Relaxed crystal structures

CaMgN (C2/m), relaxed in r2SCAN:
{"group": "C2/m", "cell": {"a": 12.332, "b": 3.408, "c": 5.794, "beta": 107.26}, "sites": [["Ca", "4i", 0.1371, 0, 0.3478], ["Mg", "4i", 0.3311, 0, 0.1393], ["N", "4i", 0.2499, 0, 0.7605]]}

CaMgN (C2/m), relaxed in r2SCAN:
{"group": "C2/m", "cell": {"a": 18.562, "b": 3.414, "c": 9.26, "beta": 124.37}, "sites": [["Ca", "4i", 0.5625, 0, 0.7826], ["Ca", "4i", 0.3263, 0, 0.6703], ["Mg", "4i", 0.7452, 0, 0.88], ["Mg", "4i", 0.1462, 0, 0.5994], ["N", "4i", 0.1644, 0, 0.8481], ["N", "4i", 0.7285, 0, 0.6355]]}
